Relaxed structures from a DFT study of a Si vacancy near the interface of SiO2 on Si0.75Ge0.25(001) strained to Si

They can include metastable forms and reference structures, such as a clean host or a free molecule. Learned potentials proposed many of the starting structures, and made any amorphous part.

A periodic cell (Ge40H12O138Si225, charge -1, net moment 1 μB), relaxed in HSE06:
415
Lattice="10.8886 10.8886 0 -10.8886 10.8886 0 0.5327 0.1803 30.2467" pbc="T T T"
O 2.335 8.667 0.062
O -8.071 8.179 0.182
O -2.561 2.742 0.266
O -2.463 13.467 0.271
H 2.12 13.724 0.521
Si 3.707 9.47 0.569
Si 4.415 14.981 0.608
Si 1.668 17.972 0.625
Si -6.924 9.277 0.666
Si -9.593 12.169 0.732
Si -6.306 14.874 0.708
Si 7.393 7.395 0.775
Si -3.329 7.489 0.781
Si -3.392 12.199 0.784
Si 1.442 12.456 0.828
Si 7.249 12.486 0.771
Si -1.76 19.999 0.765
Si -1.489 3.86 0.87
Si -1.448 14.635 0.857
Si 5.428 8.235 1.839
Si -5.275 8.13 1.93
Si 2.817 16.27 1.853
Si 3 5.21 1.995
Si -2.666 5.566 1.97
Si -0.438 8.752 1.986
Si -8.055 10.902 1.98
Si -2.608 16.397 1.955
Si 0.083 19.081 1.974
Si -2.242 10.531 2.114
Si 8.27 10.861 2.094
Si 2.784 11.013 2.078
Si -5.024 13.457 2.088
Si 5.683 13.676 2.073
Si 0.033 2.631 2.151
Si -0.03 13.494 2.276
Si 1.499 4.025 3.349
Si 4.174 6.807 3.258
Si -1.263 6.906 3.287
Si -9.423 9.543 3.346
Si -3.975 9.493 3.35
Si 1.379 9.594 3.342
Si 6.772 9.551 3.335
Si -6.651 12.258 3.33
Si 1.487 14.955 3.337
Si 4.188 17.661 3.255
Si -3.894 4.159 3.42
Si 4.223 12.339 3.372
Si -3.885 15.008 3.41
Si -1.216 17.679 3.358
Si 9.601 12.187 3.503
Si -1.339 12.148 3.588
Si 2.808 8.201 4.633
Ge 0.132 5.5 4.668
Si -8.025 8.158 4.659
Si -2.62 8.168 4.747
Ge -5.314 10.88 4.748
Si -8.003 13.61 4.726
Ge -5.365 16.342 4.719
Si -2.643 19.077 4.656
Si -2.587 2.763 4.785
Ge 5.51 10.921 4.789
Si -2.591 13.658 4.837
Si 2.866 13.675 4.752
Ge 0.129 16.311 4.763
Ge 5.516 16.342 4.75
Ge 0.112 21.718 4.818
Ge 0.131 10.872 4.904
Si -1.211 4.106 6.119
Ge 1.517 6.843 6.121
Si -6.706 9.494 6.107
Si 4.132 9.51 6.111
Si -6.708 14.976 6.138
Ge -3.953 17.727 6.132
Ge 1.52 17.729 6.138
Si -1.31 20.368 6.144
Ge -3.966 6.826 6.172
Si -1.291 9.487 6.193
Ge -9.373 12.259 6.157
Ge -3.982 12.296 6.194
Ge 1.525 12.312 6.203
Ge 6.933 12.297 6.183
Si -1.22 14.961 6.197
Si 4.186 14.99 6.176
Si 0.12 2.752 7.519
Si -2.578 5.42 7.514
Si 2.859 5.453 7.525
Si -5.358 8.198 7.538
Si 0.1 8.161 7.529
Si 5.523 8.202 7.503
Si -8.028 10.852 7.515
Si 2.852 10.873 7.543
Si 8.29 10.879 7.538
Si -5.362 13.657 7.548
Si 5.542 13.65 7.549
Si -2.589 16.328 7.521
Si 0.084 19.054 7.51
Si -2.604 10.889 7.555
Si 0.121 13.638 7.59
Si 2.857 16.347 7.556
Si 1.508 4.073 8.875
Si -1.248 6.795 8.874
Si 4.191 6.84 8.89
Si -3.98 9.537 8.896
Si 1.473 9.512 8.879
Si 6.906 9.531 8.878
Si -6.721 12.275 8.859
Si -1.264 12.269 8.919
Si 4.186 12.274 8.873
Si 9.634 12.276 8.884
Si -3.947 14.976 8.887
Si 1.512 14.973 8.913
Si 6.956 14.965 8.89
Si -1.252 17.696 8.876
Si 4.189 17.732 8.916
Si 1.472 20.396 8.862
Si -2.602 8.162 10.218
Si 8.28 8.168 10.217
Ge 0.113 5.411 10.259
Ge 5.566 5.45 10.271
Si 2.841 8.201 10.27
Ge -5.373 10.924 10.262
Ge 0.103 10.865 10.283
Ge 5.529 10.915 10.265
Si -8.021 13.63 10.26
Si -2.604 13.643 10.292
Si 2.879 13.628 10.273
Si 8.295 13.629 10.287
Ge 0.107 16.315 10.273
Ge 5.575 16.331 10.274
Si 2.828 19.092 10.278
Ge 0.108 21.762 10.262
Si -1.295 9.477 11.631
Si 9.595 9.487 11.621
Si -1.238 4.067 11.686
Ge -3.922 6.832 11.691
Ge 1.508 6.794 11.672
Ge 6.965 6.833 11.689
Si -6.74 9.579 11.666
Si 4.157 9.573 11.666
Ge -9.366 12.26 11.667
Ge -4.01 12.313 11.704
Ge 1.526 12.258 11.672
Ge 6.892 12.302 11.709
Si -6.676 14.962 11.671
Si -1.244 14.963 11.69
Si 4.222 14.96 11.679
Ge 1.5 17.69 11.688
Si 0.139 2.721 13.032
Si 0.043 8.116 13.002
Si -5.353 8.243 12.98
Si 5.541 8.241 12.984
Si -2.667 10.824 12.974
Si 8.233 10.82 12.987
Si 0.136 13.61 13.028
Si 0.032 19.015 13.008
Si -2.559 5.429 13.082
Si 2.912 5.428 13.059
Si -8.04 10.908 13.124
Si 2.854 10.904 13.125
Si -2.565 16.321 13.087
Si 2.911 16.315 13.059
Si -5.37 13.684 13.156
Si 5.527 13.676 13.158
Si -1.286 12.181 14.234
Si 9.614 12.18 14.246
Si 1.419 9.441 14.311
Si 1.414 20.335 14.314
Si 1.548 4.052 14.388
Si 4.259 6.891 14.359
Si -4.022 9.532 14.404
Si 6.872 9.523 14.413
Si 1.547 14.936 14.386
Si 4.253 17.78 14.356
Si -1.251 6.805 14.476
Si -6.723 12.314 14.547
Si 4.17 12.31 14.549
Si -3.922 15.027 14.491
Si 6.973 15.023 14.489
Si -1.261 17.697 14.485
Si 0.003 10.765 15.577
Si 10.893 10.76 15.595
Si 2.806 8.164 15.694
Si -2.522 13.538 15.68
Si 8.371 13.538 15.683
Si 2.798 19.05 15.693
Ge 0.199 5.414 15.787
Ge -5.125 5.751 15.824
Ge 5.767 5.754 15.835
Si -2.633 8.223 15.779
Si 8.242 8.209 15.806
Ge 0.196 16.299 15.781
Si 3.007 2.976 15.931
Ge -5.318 10.922 15.886
Ge 5.574 10.915 15.887
Si 3.005 13.862 15.931
O 1.054 11.786 16.308
O 1.056 0.87 16.353
Si -0.817 3.624 16.954
Si -0.825 14.516 16.955
Si 4.198 4.609 17.061
Si 1.808 6.576 17.096
Si -6.932 9.614 17.082
Si 3.96 9.616 17.092
Si -1.488 9.762 17.066
Si 9.396 9.751 17.076
Si -3.601 12.06 17.134
Si 7.292 12.053 17.128
Si 4.195 15.497 17.06
Si 1.8 17.459 17.095
O 2.309 2.641 17.434
Si 0.798 12.913 17.441
O 2.304 13.527 17.433
Si 0.804 2.027 17.456
Ge -3.953 7.186 17.479
Ge 6.922 7.177 17.523
O 3.017 5.607 17.629
O -2.529 10.914 17.624
O 8.361 10.911 17.629
O 3.014 16.496 17.626
H -7.859 10.538 17.788
H 3.026 10.546 17.78
H -1.255 4.006 18.307
O -5.874 14.876 18.325
H -1.278 14.906 18.301
O 5.006 14.87 18.324
O 1.096 7.226 18.406
O -0.906 8.967 18.378
O -4.089 12.92 18.433
O 6.791 12.91 18.421
O 1.074 18.093 18.405
O -0.913 19.848 18.391
Si -5.543 8.575 18.596
Si 5.323 8.57 18.629
O 0.324 1.301 18.816
O 0.317 12.141 18.778
O -3.352 4.481 19.114
Si -0.264 7.682 19.134
Si -4.588 14.305 19.103
Si 6.308 14.304 19.081
O -1.298 6.422 19.154
O -3.361 15.371 19.18
O -1.315 17.317 19.215
Si -0.27 18.566 19.151
Si -2.875 6.027 19.348
O -4.961 9.872 19.438
Si -2.891 16.919 19.42
O 5.928 9.853 19.476
O -6.101 7.542 19.749
O 4.731 7.55 19.781
Si 0.029 1.27 20.396
Si 0.038 12.146 20.363
O 0.143 8.153 20.624
O -5.092 14.009 20.592
O 5.84 14.016 20.583
O 0.169 19.05 20.627
O -1.551 12.095 20.722
O 9.326 12.074 20.738
O -3.119 6.318 20.937
Si -5.253 10.426 20.935
O 0.686 13.499 20.925
O 0.646 2.616 21.007
Si 5.64 10.413 20.972
O -10.187 10.796 20.974
O 0.692 10.784 20.964
O -6.259 11.683 21
O 4.666 11.693 21.025
O -3.133 17.206 21.016
O -7.656 13.855 21.308
O 3.27 13.863 21.262
Si -6.288 7.678 21.355
Si 4.557 7.682 21.39
O -3.855 10.928 21.54
Si -6.191 13.23 21.472
Si 4.735 13.249 21.466
Si 0.024 9.443 21.587
O 7.045 10.878 21.592
Si 0.053 20.336 21.596
O 1.579 4.971 21.737
O 1.611 15.862 21.657
O 3.082 18.146 21.698
O 3.046 7.256 21.761
O -5.941 9.211 21.763
O 4.914 9.215 21.794
O -1.557 9.72 21.816
O 9.362 9.709 21.85
Si -2.3 11.156 21.82
Si 1.798 14.243 21.817
Si 1.771 3.353 21.889
Si 8.6 11.134 21.852
O -5.315 6.701 22.184
O 5.531 6.702 22.21
Si -3.824 6.125 22.386
Si -3.875 17.012 22.451
Si 2.344 6.085 22.626
Si 2.384 16.966 22.55
O -3.862 4.572 22.862
O -3.938 15.455 22.908
O 0.74 9.159 22.993
O -5.653 13.384 22.989
O 5.261 13.431 22.985
O 0.798 20.046 22.987
O -2.147 11.838 23.264
O 8.765 11.83 23.287
O 1.542 13.721 23.318
O 3.532 16.136 23.326
O 1.534 2.827 23.394
O 3.481 5.25 23.416
O -3.1 6.991 23.544
O 1.385 6.744 23.735
O 1.437 17.608 23.677
O -3.206 17.852 23.665
Si -4.691 14.363 23.848
Si 6.251 14.402 23.824
H 1.928 3.272 24.148
H 1.964 14.153 24.064
Si 0.675 8.111 24.217
Si 0.685 18.948 24.162
O -0.837 18.541 24.394
O -0.833 7.749 24.578
Si -2.768 12.095 24.723
Si 8.166 12.124 24.748
O -3.657 13.443 24.669
O 7.253 13.457 24.663
Si 3.942 5.114 24.948
Si -2.296 7.217 24.931
O -5.586 15.15 24.939
O 5.377 15.256 24.883
Si 3.969 16.034 24.868
Si -2.256 18.093 24.958
O -3.665 10.81 25.165
O 7.307 10.829 25.243
H 3.376 10.296 25.337
O 1.38 8.754 25.505
O 2.779 15.164 25.544
O 4.099 17.5 25.51
O 1.295 19.546 25.509
O 4.191 6.569 25.573
O 2.727 4.329 25.677
O -2.22 5.791 25.705
O -1.518 12.349 25.707
O 9.43 12.409 25.71
O -2.124 16.693 25.774
O -2.96 8.354 25.878
O 8.137 8.403 25.944
O 5.638 8.751 25.948
O -5.462 8.875 25.941
H -8.107 10.628 26.062
Si -4.003 9.563 26.152
Si 7.022 9.556 26.213
Si 2.517 9.597 26.297
O 0.805 13.646 26.336
O 0.756 2.858 26.562
Si -6.354 7.699 26.629
Si -8.782 9.465 26.649
Si 4.681 7.652 26.664
Si -0.657 13.118 26.828
Si 2.083 14.496 26.838
Si -0.73 2.298 26.92
Si 2.043 3.723 27.014
O -1.626 3.613 27.242
Si -1.969 5.2 27.196
O -7.671 8.42 27.234
O 3.393 8.504 27.157
O -1.487 14.464 27.23
Si -1.876 16.046 27.24
O 1.854 10.716 27.255
O 3.172 13.543 27.536
O 5.306 15.092 27.607
O -3.96 10.169 27.655
O 6.943 10.161 27.722
O -7.76 13.613 27.675
O -5.542 15.024 27.714
O -0.731 6.046 27.814
O 5.433 6.814 27.842
O -5.523 6.878 27.752
O 1.071 20.872 27.779
O 5.443 12.364 27.868
O 1.665 15.664 27.857
O -0.669 16.885 27.941
O 1.671 4.953 27.997
O -3.311 5.431 28.045
O -0.369 11.99 27.972
O -5.499 12.319 28.027
O 10.323 12.088 28.104
O -3.24 16.231 28.074
Si 4.635 13.73 28.188
Si -6.28 13.704 28.314
Si 5.999 16.386 28.323
Si -4.812 16.31 28.395
Si 0.881 11.076 28.499
Si 6.141 11.163 28.72
Si 0.493 5.718 28.825
Si 11.012 10.791 28.811
Si -4.708 11.089 28.758
Si 0.605 16.4 28.823
O 0.515 9.636 29.151
O 9.916 9.768 29.436
O 1.067 7.068 29.499
O 5.008 10.317 29.519
O 1.389 17.612 29.539
H -3.242 7.3 29.649
O -5.767 10.179 29.571
O 1.598 11.955 29.635
H -3.166 18.21 29.576
O -3.591 11.731 29.725
O 7.181 11.871 29.721
O 4.55 13.961 29.782
O -0.056 4.658 29.9
O -6.392 13.956 29.904
O 0.042 15.331 29.886
O 5.707 16.275 29.91
H 2.399 2.41 30.022
O -5.023 16.184 30.002
O -9.92 11.27 30.092
Si 1.234 8.558 30.162

A periodic cell (Ge40H12O138Si225, charge -2), relaxed in HSE06:
415
Lattice="10.8886 10.8886 0 -10.8886 10.8886 0 0.5327 0.1803 30.2467" pbc="T T T"
O 2.328 8.71 0.024
O -8.073 8.179 0.189
O -2.548 2.746 0.279
O -2.469 13.47 0.279
Si 3.709 9.464 0.569
H 2.131 13.728 0.56
Si 4.409 14.979 0.616
Si 1.663 17.975 0.635
Si 1.285 1.281 0.737
Si -6.929 9.281 0.677
Si 7.377 7.394 0.786
Si -3.336 7.486 0.776
Si 9.115 9.106 0.771
Si -3.42 12.219 0.806
Si 1.443 12.459 0.842
Si 7.259 12.492 0.775
Si -6.411 14.963 0.753
Si -1.471 3.868 0.876
Si -1.459 14.639 0.866
Si 2.78 5.411 1.745
Si -5.274 8.133 1.935
Si 5.404 8.208 1.857
Si 2.813 16.271 1.862
Si -2.658 5.572 1.974
Si -0.426 8.745 1.993
Si -8.058 10.91 1.987
Si -2.621 16.396 1.965
Si 0.077 19.084 1.98
Si -2.245 10.534 2.107
Si 8.27 10.861 2.101
Si 2.784 11.005 2.081
Si -5.069 13.5 2.063
Si 5.686 13.675 2.076
Si 0.066 2.663 2.165
Si -0.036 13.495 2.281
Si 4.115 6.721 3.196
Si 1.594 4.074 3.286
Si -6.7 6.775 3.259
Si -1.242 6.897 3.293
Si -9.426 9.546 3.349
Si 6.764 9.541 3.329
Si 1.389 9.578 3.348
Si -6.651 12.272 3.332
Si 1.483 14.954 3.343
Si -3.888 4.161 3.419
Si -3.968 9.494 3.354
Si 4.223 12.334 3.372
Si -3.904 15.005 3.414
Si -1.223 17.678 3.361
Si 9.615 12.201 3.489
Si -1.343 12.143 3.59
Ge 0.166 5.468 4.64
Si 2.834 8.168 4.608
Ge 5.502 5.471 4.702
Si -8.027 8.161 4.661
Si -2.609 8.163 4.744
Si 8.24 8.188 4.66
Ge -5.317 10.883 4.741
Si -8.013 13.627 4.715
Si -2.579 2.762 4.782
Ge 5.511 10.914 4.788
Si -2.597 13.659 4.831
Si 2.867 13.673 4.752
Ge 0.124 16.311 4.766
Ge 5.52 16.343 4.75
Ge 0.112 21.726 4.819
Ge 0.134 10.866 4.898
Si -1.196 4.108 6.107
Ge 1.52 6.837 6.104
Si -6.703 9.497 6.106
Si 4.13 9.494 6.1
Si -6.7 14.973 6.131
Ge -3.961 17.715 6.126
Ge 1.519 17.729 6.138
Si -1.31 20.37 6.14
Ge -3.959 6.826 6.171
Si -1.286 9.485 6.194
Ge -9.363 12.266 6.151
Ge -3.983 12.294 6.192
Ge 1.527 12.306 6.202
Ge 6.937 12.296 6.175
Si -1.224 14.958 6.197
Si 4.188 14.99 6.174
Si 0.123 2.749 7.514
Si -2.569 5.415 7.506
Si 2.862 5.45 7.515
Si -5.356 8.197 7.534
Si 0.108 8.153 7.521
Si 5.527 8.2 7.5
Si -8.03 10.852 7.514
Si 2.858 10.864 7.535
Si 8.291 10.879 7.537
Si 5.546 13.647 7.545
Si -5.361 13.658 7.545
Si -2.589 16.33 7.52
Si 0.083 19.056 7.509
Si -2.602 10.887 7.551
Si 0.122 13.636 7.586
Si 2.858 16.346 7.555
Si 1.512 4.072 8.869
Si -1.244 6.793 8.868
Si 4.192 6.838 8.885
Si -3.978 9.536 8.893
Si 1.476 9.508 8.874
Si 6.907 9.529 8.875
Si -6.719 12.274 8.857
Si -1.263 12.267 8.917
Si 4.188 12.27 8.866
Si 9.637 12.276 8.881
Si -3.944 14.974 8.885
Si 1.513 14.971 8.91
Si 6.961 14.964 8.884
Si -1.25 17.695 8.875
Si 4.191 17.731 8.914
Si 1.475 20.395 8.862
Si -2.599 8.159 10.214
Si 8.282 8.167 10.215
Ge 0.116 5.408 10.255
Ge 5.567 5.449 10.267
Si 2.844 8.199 10.267
Ge -5.371 10.922 10.259
Ge 0.106 10.861 10.278
Ge 5.532 10.914 10.263
Si -8.019 13.629 10.257
Si -2.602 13.642 10.29
Si 2.882 13.625 10.268
Si 8.298 13.628 10.285
Ge 0.109 16.315 10.271
Ge 5.578 16.329 10.269
Si 2.829 19.09 10.278
Ge 0.109 21.761 10.26
Si -1.293 9.476 11.628
Si 9.597 9.486 11.62
Si -1.236 4.067 11.683
Ge -3.92 6.831 11.688
Ge 1.51 6.793 11.669
Ge 6.965 6.832 11.687
Si -6.738 9.578 11.664
Si 4.159 9.573 11.664
Ge -9.364 12.26 11.664
Ge -4.008 12.311 11.702
Ge 1.527 12.256 11.668
Ge 6.894 12.302 11.707
Si -6.674 14.962 11.668
Si -1.242 14.963 11.689
Si 4.224 14.958 11.675
Ge 1.503 17.688 11.689
Si 0.142 2.721 13.03
Si 0.045 8.115 13
Si -5.351 8.242 12.979
Si 5.543 8.241 12.983
Si -2.664 10.823 12.972
Si 8.236 10.819 12.986
Si 0.139 13.61 13.026
Si 0.034 19.014 13.008
Si -2.558 5.428 13.08
Si 2.914 5.427 13.057
Si -8.039 10.908 13.123
Si 2.855 10.903 13.123
Si -2.563 16.321 13.085
Si 2.914 16.313 13.058
Si -5.368 13.683 13.154
Si 5.529 13.676 13.156
Si -1.283 12.18 14.234
Si 9.616 12.181 14.245
Si 1.42 9.441 14.31
Si 1.415 20.335 14.314
Si 1.55 4.051 14.386
Si 4.26 6.891 14.358
Si -4.02 9.531 14.403
Si 6.873 9.522 14.412
Si 1.549 14.935 14.385
Si 4.255 17.779 14.355
Si -1.25 6.805 14.475
Si -6.721 12.314 14.546
Si 4.171 12.31 14.548
Si -3.92 15.026 14.49
Si 6.974 15.023 14.487
Si -1.261 17.697 14.484
Si 0.004 10.764 15.577
Si 10.893 10.759 15.595
Si 2.806 8.163 15.694
Si -2.52 13.537 15.679
Si 8.372 13.538 15.682
Si 2.798 19.05 15.692
Ge 0.201 5.414 15.786
Ge -5.124 5.75 15.824
Ge 5.768 5.754 15.834
Si -2.633 8.222 15.779
Si 8.241 8.208 15.806
Ge 0.198 16.299 15.78
Si 3.009 2.977 15.931
Ge -5.315 10.922 15.884
Ge 5.575 10.916 15.886
Si 3.006 13.861 15.932
O 1.054 11.78 16.317
O 1.054 0.866 16.362
Si -0.817 3.625 16.953
Si -0.824 14.516 16.954
Si 4.199 4.609 17.06
Si 1.809 6.575 17.097
Si -6.929 9.614 17.08
Si 3.96 9.616 17.091
Si -1.488 9.761 17.064
Si 9.394 9.75 17.074
Si -3.599 12.06 17.133
Si 7.293 12.054 17.127
Si 4.195 15.497 17.059
Si 1.8 17.459 17.096
O 2.31 2.641 17.434
Si 0.798 12.913 17.445
O 2.305 13.526 17.436
Si 0.805 2.029 17.459
Ge -3.954 7.187 17.481
Ge 6.92 7.178 17.525
O 3.018 5.607 17.631
O -2.528 10.913 17.626
O 8.362 10.911 17.631
O 3.014 16.496 17.628
H -7.856 10.537 17.789
H 3.027 10.547 17.781
H -1.254 4.006 18.307
O -5.874 14.876 18.325
H -1.275 14.906 18.301
O 5.007 14.871 18.326
O 1.096 7.224 18.408
O -0.905 8.967 18.378
O -4.087 12.92 18.433
O 6.793 12.912 18.422
O 1.074 18.091 18.407
O -0.913 19.849 18.391
Si -5.544 8.577 18.597
Si 5.321 8.571 18.63
O 0.329 1.31 18.825
O 0.319 12.148 18.787
O -3.352 4.483 19.118
Si -0.264 7.682 19.135
Si -4.586 14.305 19.102
Si 6.309 14.305 19.081
O -1.298 6.424 19.158
O -3.36 15.372 19.182
O -1.316 17.32 19.219
Si -0.27 18.567 19.152
Si -2.877 6.03 19.352
O -4.961 9.874 19.441
Si -2.892 16.921 19.422
O 5.925 9.855 19.476
O -6.106 7.546 19.751
O 4.725 7.555 19.783
Si 0.031 1.275 20.403
Si 0.038 12.15 20.371
O 0.143 8.155 20.625
O -5.09 14.008 20.591
O 5.841 14.018 20.583
O 0.169 19.054 20.628
O -1.551 12.101 20.728
O 9.326 12.078 20.74
O -3.121 6.321 20.941
Si -5.255 10.43 20.936
O 0.687 13.501 20.937
O 0.645 2.619 21.021
Si 5.638 10.416 20.972
O -10.188 10.799 20.979
O 0.688 10.785 20.971
O -6.263 11.686 21.001
O 4.664 11.697 21.026
O -3.134 17.206 21.018
O -7.656 13.862 21.303
O 3.272 13.868 21.266
Si -6.291 7.683 21.357
Si 4.553 7.687 21.392
O -3.859 10.936 21.542
Si -6.192 13.234 21.472
Si 4.736 13.252 21.469
Si 0.018 9.443 21.59
O 7.044 10.882 21.59
Si 0.051 20.338 21.599
O 1.579 4.975 21.749
O 1.61 15.865 21.666
O 3.079 18.15 21.702
O 3.043 7.26 21.766
O -5.943 9.215 21.766
O 4.911 9.219 21.795
O -1.565 9.721 21.809
O 9.359 9.711 21.849
Si -2.303 11.159 21.824
Si 1.801 14.247 21.826
Si 1.775 3.357 21.898
Si 8.598 11.138 21.853
O -5.319 6.705 22.184
O 5.53 6.708 22.21
Si -3.827 6.132 22.391
Si -3.878 17.014 22.455
Si 2.345 6.091 22.637
Si 2.383 16.971 22.559
O -3.865 4.579 22.867
O -3.945 15.458 22.909
O 0.726 9.159 23
O -5.658 13.388 22.989
O 5.264 13.434 22.986
O 0.793 20.047 22.991
O -2.145 11.833 23.27
O 8.762 11.833 23.288
O 1.55 13.723 23.326
O 3.533 16.142 23.332
O 1.551 2.825 23.402
O 3.485 5.26 23.424
O -3.107 7.003 23.546
O 1.383 6.75 23.742
O 1.437 17.615 23.684
O -3.208 17.854 23.668
Si 6.251 14.406 23.829
Si -4.696 14.366 23.852
H 1.964 14.159 24.076
H 1.937 3.275 24.158
Si 0.667 8.113 24.228
Si 0.681 18.952 24.17
O -0.841 18.541 24.395
O -0.841 7.744 24.588
Si -2.77 12.097 24.728
O -3.658 13.444 24.664
O 7.257 13.462 24.663
Si 8.165 12.124 24.752
Si -2.308 7.221 24.94
O -5.589 15.149 24.943
O 5.372 15.255 24.886
Si 3.966 16.036 24.877
Si 3.939 5.116 24.96
Si -2.261 18.097 24.964
O -3.67 10.812 25.165
O 7.298 10.832 25.238
H 3.362 10.307 25.348
O 1.371 8.763 25.51
O 2.771 15.171 25.547
O 4.099 17.504 25.514
O 1.288 19.555 25.515
O 4.191 6.57 25.584
O 2.718 4.327 25.672
O -2.246 5.79 25.702
O -1.522 12.355 25.712
O 9.431 12.402 25.71
O -2.132 16.7 25.783
O -2.968 8.363 25.885
O 8.133 8.413 25.942
O -5.469 8.88 25.946
O 5.633 8.756 25.952
H -8.113 10.63 26.076
Si -4.012 9.573 26.163
Si 7.016 9.563 26.216
Si 2.508 9.603 26.31
O 0.797 13.655 26.336
O 0.752 2.857 26.566
Si -6.357 7.702 26.637
Si 4.679 7.656 26.676
Si -8.789 9.468 26.662
Si -0.664 13.127 26.835
Si 2.076 14.5 26.844
Si -0.733 2.295 26.925
Si 2.037 3.728 27.018
O -1.639 3.606 27.232
Si -1.98 5.194 27.193
O -7.678 8.418 27.238
O 3.387 8.508 27.158
O -1.497 14.472 27.23
O 1.842 10.717 27.269
Si -1.886 16.053 27.253
O 3.168 13.543 27.531
O 5.292 15.097 27.608
O -3.979 10.191 27.657
O 6.946 10.173 27.72
O -7.763 13.625 27.677
O -5.551 15.043 27.729
O -0.74 6.042 27.791
O 5.438 6.829 27.85
O -5.526 6.88 27.757
O 1.065 20.87 27.792
O 5.441 12.369 27.87
O 1.66 15.666 27.864
O -0.67 16.889 27.944
O 1.66 4.966 27.983
O -3.32 5.422 28.045
O -0.374 12.004 27.98
O 10.317 12.084 28.106
O -5.514 12.343 28.064
O -3.247 16.24 28.085
Si 4.628 13.731 28.192
Si 5.992 16.386 28.33
Si -6.295 13.733 28.35
Si -4.82 16.322 28.425
Si 0.875 11.093 28.517
Si 6.147 11.173 28.726
Si 0.485 5.734 28.814
Si 11 10.787 28.826
Si -4.72 11.106 28.776
Si 0.6 16.402 28.833
O 0.496 9.668 29.184
O 1.036 7.108 29.442
O 9.902 9.759 29.437
O 5.024 10.326 29.53
O 1.388 17.613 29.545
O -5.774 10.179 29.577
O 1.605 11.991 29.63
H -3.161 18.212 29.584
H -3.27 7.28 29.656
O -3.593 11.73 29.738
O 7.194 11.89 29.713
O 4.54 13.963 29.784
O -0.075 4.676 29.884
O -6.432 14.006 29.926
O 0.033 15.333 29.891
O 5.699 16.273 29.914
H 2.392 2.375 29.997
O -5.024 16.204 30.024
O -9.946 11.262 30.114
Si 1.234 8.564 30.163
